Relaxed crystal structures

KTiF4 (Pnma), relaxed in r2SCAN+U:
{"group": "Pnma", "cell": {"a": 12.112, "b": 7.733, "c": 7.941}, "sites": [["Ti", "8d", 0.2537, 0.0012, 0.1265], ["K", "4c", 0.5317, 0.25, 0.1252], ["K", "4c", 0.5102, 0.25, 0.6229], ["F", "8d", 0.2434, 0.0541, 0.3765], ["F", "4c", 0.2965, 0.25, 0.0795], ["F", "4c", 0.2146, 0.75, 0.174], ["F", "8d", 0.4071, 0.9509, 0.1397], ["F", "8d", 0.1008, 0.0526, 0.1113]]}

K5Ti3F14 (P4/mnc), relaxed in r2SCAN+U:
{"group": "P4/mnc", "cell": {"a": 7.743, "c": 11.603}, "sites": [["K", "2b", 0, 0, 0.5], ["K", "8g", 0.2858, 0.7858, 0.25], ["Ti", "2a", 0, 0, 0], ["Ti", "4c", 0, 0.5, 0], ["F", "4e", 0, 0, 0.1663], ["F", "8h", 0.0762, 0.2486, 0], ["F", "16i", 0.1793, 0.5459, 0.1147]]}

K4LiTi5F20 (Cmmm), relaxed in r2SCAN+U:
{"group": "Cmmm", "cell": {"a": 5.723, "b": 23.742, "c": 5.678}, "sites": [["Ti", "2a", 0, 0, 0], ["Li", "2c", 0.5, 0, 0.5], ["K", "4i", 0, 0.4156, 0], ["K", "4j", 0, 0.0838, 0.5], ["Ti", "4i", 0, 0.1784, 0], ["Ti", "4j", 0, 0.3268, 0.5], ["F", "8o", 0.2458, 0, 0.2393], ["F", "4i", 0, 0.0852, 0], ["F", "4j", 0, 0.4125, 0.5], ["F", "16r", 0.2464, 0.1602, 0.2476], ["F", "4i", 0, 0.2532, 0], ["F", "4j", 0, 0.2514, 0.5]]}

KLiTiF5 (P4/nmm), relaxed in r2SCAN+U:
{"group": "P4/nmm", "origin": 1, "cell": {"a": 3.966, "c": 12.578}, "sites": [["K", "2c", 0, 0.5, 0.8149], ["Li", "2c", 0, 0.5, 0.0444], ["Ti", "2c", 0, 0.5, 0.3607], ["F", "2a", 0, 0, 0], ["F", "2c", 0, 0.5, 0.1913], ["F", "4f", 0, 0, 0.3298], ["F", "2c", 0, 0.5, 0.5029]]}

K3Li2Ti2F11 (Pmma), relaxed in r2SCAN+U:
{"group": "Pmma", "cell": {"a": 5.627, "b": 5.626, "c": 29.017}, "sites": [["K", "2f", 0.25, 0.5, 0.0816], ["K", "2f", 0.25, 0.5, 0.2228], ["K", "2f", 0.25, 0.5, 0.3629], ["K", "2e", 0.25, 0, 0.9167], ["K", "2e", 0.25, 0, 0.7771], ["K", "2e", 0.25, 0, 0.6378], ["Li", "2e", 0.25, 0, 0.0174], ["Li", "2e", 0.25, 0, 0.296], ["Li", "2f", 0.25, 0.5, 0.9804], ["Li", "2f", 0.25, 0.5, 0.8521], ["Ti", "2e", 0.25, 0, 0.1527], ["Ti", "2e", 0.25, 0, 0.4372], ["Ti", "2f", 0.25, 0.5, 0.7069], ["Ti", "2f", 0.25, 0.5, 0.5583], ["F", "4g", 0, 0.2474, 0], ["F", "2e", 0.25, 0, 0.0823], ["F", "2e", 0.25, 0, 0.2212], ["F", "2e", 0.25, 0, 0.3665], ["F", "2e", 0.25, 0, 0.499], ["F", "2f", 0.25, 0.5, 0.9185], ["F", "2f", 0.25, 0.5, 0.7754], ["F", "2f", 0.25, 0.5, 0.6366], ["F", "2f", 0.25, 0.5, 0.497], ["F", "8l", 0.4919, 0.2491, 0.152], ["F", "8l", 0.5006, 0.2575, 0.2933], ["F", "8l", 0.5038, 0.2525, 0.4259]]}

K3Li2Ti2F11 (C2/m), relaxed in r2SCAN+U:
{"group": "C2/m", "cell": {"a": 8.214, "b": 7.86, "c": 14.402, "beta": 98.1}, "sites": [["K", "8j", 0.4291, 0.2514, 0.2153], ["K", "4h", 0, 0.2496, 0.5], ["Ti", "4i", 0.1519, 0, 0.075], ["Ti", "4i", 0.7144, 0, 0.3583], ["Li", "4i", 0.6259, 0, 0.0789], ["Li", "4i", 0.2161, 0, 0.3582], ["F", "4i", 0.8962, 0, 0.0693], ["F", "4i", 0.3902, 0, 0.0686], ["F", "8j", 0.1445, 0.2411, 0.083], ["F", "4i", 0.1839, 0, 0.2153], ["F", "4i", 0.6778, 0, 0.2177], ["F", "4i", 0.4703, 0, 0.3588], ["F", "4i", 0.9587, 0, 0.357], ["F", "8j", 0.7147, 0.2446, 0.3583], ["F", "4i", 0.7506, 0, 0.4988]]}
